Relaxed crystal structures

BaPbCu2F8 (I422), relaxed in r2SCAN:
{"group": "I422", "cell": {"a": 5.856, "c": 10.843}, "sites": [["Ba", "2a", 0, 0, 0], ["Pb", "2b", 0, 0, 0.5], ["Cu", "4d", 0, 0.5, 0.25], ["F", "16k", 0.1555, 0.3285, 0.3711]]}

BaCu2Fe2S5 (Imma), relaxed in r2SCAN:
{"group": "Imma", "cell": {"a": 14.424, "b": 5.355, "c": 10.973}, "sites": [["Ba", "4e", 0, 0.25, 0.6462], ["Fe", "8f", 0.0907, 0, 0], ["Cu", "8f", 0.2817, 0, 0], ["S", "4e", 0, 0.25, 0.1207], ["S", "8i", 0.1762, 0.25, 0.8829], ["S", "8i", 0.374, 0.25, 0.1105]]}

Ba2Mn2CuP3 (P63/mmc), relaxed in r2SCAN:
{"group": "P6_3/mmc", "cell": {"a": 4.203, "c": 24.112}, "sites": [["Ba", "4e", 0, 0, 0.1547], ["Mn", "4f", "1/3", "2/3", 0.9654], ["Cu", "2c", "1/3", "2/3", 0.25], ["P", "2d", "1/3", "2/3", 0.75], ["P", "4f", "1/3", "2/3", 0.0649]]}

BaCuFeSe3 (Ama2), relaxed in r2SCAN:
{"group": "Ama2", "cell": {"a": 5.471, "b": 12.09, "c": 9.092}, "sites": [["Ba", "4b", 0.25, 0.6891, 0], ["Fe", "4a", 0, 0, 0.8683], ["Cu", "4a", 0, 0, 0.1999], ["Se", "4b", 0.25, 0.1105, 0.0207], ["Se", "4b", 0.25, 0.885, 0.7236], ["Se", "4b", 0.25, 0.8583, 0.3026]]}

Ba2CuFeS4 (P-1), relaxed in r2SCAN:
{"group": "P-1", "cell": {"a": 5.277, "b": 6.709, "c": 12.413, "alpha": 86.33, "beta": 83.25, "gamma": 67.44}, "sites": [["Ba", "2i", 0.1939, 0.0227, 0.1759], ["Ba", "2i", 0.2289, 0.4821, 0.6099], ["Cu", "2i", 0.2551, 0.9981, 0.5022], ["Fe", "2i", 0.2573, 0.4995, 0.0013], ["S", "2i", 0.0848, 0.4144, 0.8608], ["S", "2i", 0.1419, 0.7812, 0.3942], ["S", "2i", 0.368, 0.7926, 0.9493], ["S", "2i", 0.4281, 0.2002, 0.3763]]}

BaMn3CuP3 (Cmmm), relaxed in r2SCAN:
{"group": "Cmmm", "cell": {"a": 8.038, "b": 7.948, "c": 9.393}, "sites": [["Ba", "4g", 0.2475, 0, 0], ["Cu", "4k", 0, 0, 0.3428], ["Mn", "4l", 0, 0.5, 0.3478], ["Mn", "8m", 0.25, 0.25, 0.3465], ["P", "4h", 0.2484, 0, 0.5], ["P", "8n", 0, 0.2519, 0.2039]]}

BaMn3CuAs3 (Cmmm), relaxed in r2SCAN:
{"group": "Cmmm", "cell": {"a": 8.278, "b": 8.238, "c": 9.764}, "sites": [["Ba", "4g", 0.247, 0, 0], ["Cu", "4k", 0, 0, 0.3321], ["Mn", "4l", 0, 0.5, 0.3472], ["Mn", "8m", 0.25, 0.25, 0.344], ["As", "4h", 0.2436, 0, 0.5], ["As", "8n", 0, 0.2529, 0.1957]]}

BaCuFeS3 (C2221), relaxed in r2SCAN:
{"group": "C222_1", "cell": {"a": 8.867, "b": 11.31, "c": 5.309}, "sites": [["Ba", "4b", 0, 0.6888, 0.25], ["Fe", "4a", 0.1548, 0, 0], ["Cu", "4a", 0.838, 0, 0], ["S", "4b", 0, 0.1127, 0.25], ["S", "8c", 0.2909, 0.8774, 0.2374]]}

BaCuFeS3 (C2/m), relaxed in r2SCAN:
{"group": "C2/m", "cell": {"a": 11.283, "b": 8.878, "c": 5.31, "beta": 88.93}, "sites": [["Ba", "4i", 0.6879, 0, 0.253], ["Fe", "4g", 0, 0.158, 0], ["Cu", "4h", 0, 0.1601, 0.5], ["S", "4i", 0.1127, 0, 0.2329], ["S", "8j", 0.8774, 0.2913, 0.2467]]}

BaCuFeSe3 (C2221), relaxed in r2SCAN:
{"group": "C222_1", "cell": {"a": 9.258, "b": 11.826, "c": 5.485}, "sites": [["Ba", "4b", 0, 0.6876, 0.25], ["Fe", "4a", 0.1548, 0, 0], ["Cu", "4a", 0.8417, 0, 0], ["Se", "4b", 0, 0.1175, 0.25], ["Se", "8c", 0.2921, 0.8745, 0.2399]]}

BaCuFeSe3 (C2/m), relaxed in r2SCAN:
{"group": "C2/m", "cell": {"a": 11.808, "b": 9.262, "c": 5.487, "beta": 88.89}, "sites": [["Ba", "4i", 0.6866, 0, 0.2514], ["Fe", "4g", 0, 0.1576, 0], ["Cu", "4h", 0, 0.1586, 0.5], ["Se", "4i", 0.117, 0, 0.2349], ["Se", "8j", 0.874, 0.2923, 0.2482]]}
